Relaxed crystal structures

Cs2EuBr4 (I4/mmm), relaxed in r2SCAN+rVV10:
{"group": "I4/mmm", "cell": {"a": 5.814, "c": 18.004}, "sites": [["Cs", "4e", 0, 0, 0.3604], ["Eu", "2a", 0, 0, 0], ["Br", "4c", 0, 0.5, 0], ["Br", "4e", 0, 0, 0.1652]]}

Ba2Pt2ZnI2 (I4/mmm), relaxed in r2SCAN+rVV10:
{"group": "I4/mmm", "cell": {"a": 4.786, "c": 18.903}, "sites": [["Ba", "4e", 0, 0, 0.3824], ["Zn", "2a", 0, 0, 0], ["Pt", "4c", 0, 0.5, 0], ["I", "4e", 0, 0, 0.1856]]}

Ba2Pt2SiI2 (I4/mmm), relaxed in r2SCAN+rVV10:
{"group": "I4/mmm", "cell": {"a": 4.66, "c": 19.89}, "sites": [["Ba", "4e", 0, 0, 0.3817], ["Si", "2a", 0, 0, 0], ["Pt", "4c", 0, 0.5, 0], ["I", "4e", 0, 0, 0.1898]]}

Ba2Pt2BeI2 (I4/mmm), relaxed in r2SCAN:
{"group": "I4/mmm", "cell": {"a": 4.385, "c": 22.449}, "sites": [["Ba", "4e", 0, 0, 0.3918], ["Be", "2a", 0, 0, 0], ["Pt", "4c", 0, 0.5, 0], ["I", "4e", 0, 0, 0.1824]]}

Ba2Pt2BBr2 (I4/mmm), relaxed in r2SCAN:
{"group": "I4/mmm", "cell": {"a": 4.169, "c": 21.057}, "sites": [["Ba", "4e", 0, 0, 0.3764], ["B", "2a", 0, 0, 0], ["Pt", "4c", 0, 0.5, 0], ["Br", "4e", 0, 0, 0.1925]]}

Ba2Ir2BBr2 (I4/mmm), relaxed in r2SCAN+rVV10:
{"group": "I4/mmm", "cell": {"a": 4.116, "c": 20.64}, "sites": [["Ba", "4e", 0, 0, 0.3754], ["B", "2a", 0, 0, 0], ["Ir", "4c", 0, 0.5, 0], ["Br", "4e", 0, 0, 0.1933]]}

Ba2Pd2BBr2 (I4/mmm), relaxed in r2SCAN+rVV10:
{"group": "I4/mmm", "cell": {"a": 4.182, "c": 20.411}, "sites": [["Ba", "4e", 0, 0, 0.3745], ["B", "2a", 0, 0, 0], ["Pd", "4c", 0, 0.5, 0], ["Br", "4e", 0, 0, 0.1947]]}

Sr2Pt2BBr2 (I4/mmm), relaxed in r2SCAN:
{"group": "I4/mmm", "cell": {"a": 4.095, "c": 20.022}, "sites": [["Sr", "4e", 0, 0, 0.3756], ["B", "2a", 0, 0, 0], ["Pt", "4c", 0, 0.5, 0], ["Br", "4e", 0, 0, 0.1906]]}

K4Pt2B (I4/mmm), relaxed in r2SCAN:
{"group": "I4/mmm", "cell": {"a": 4.092, "c": 34.889}, "sites": [["K", "4e", 0, 0, 0.4277], ["B", "2a", 0, 0, 0], ["Pt", "4c", 0, 0.5, 0], ["K", "4e", 0, 0, 0.1938]]}

Cs2K2Pt2B (I4/mmm), relaxed in r2SCAN+rVV10:
{"group": "I4/mmm", "cell": {"a": 4.103, "c": 37.217}, "sites": [["Cs", "4e", 0, 0, 0.4248], ["B", "2a", 0, 0, 0], ["Pt", "4c", 0, 0.5, 0], ["K", "4e", 0, 0, 0.1981]]}

Na4Pt2B (I4/mmm), relaxed in r2SCAN:
{"group": "I4/mmm", "cell": {"a": 4.057, "c": 23.077}, "sites": [["Na", "4e", 0, 0, 0.4081], ["B", "2a", 0, 0, 0], ["Pt", "4c", 0, 0.5, 0], ["Na", "4e", 0, 0, 0.2017]]}

Ba2Pt2BCl2 (I4/mmm), relaxed in r2SCAN+rVV10:
{"group": "I4/mmm", "cell": {"a": 4.131, "c": 19.443}, "sites": [["Ba", "4e", 0, 0, 0.3663], ["B", "2a", 0, 0, 0], ["Pt", "4c", 0, 0.5, 0], ["Cl", "4e", 0, 0, 0.1956]]}
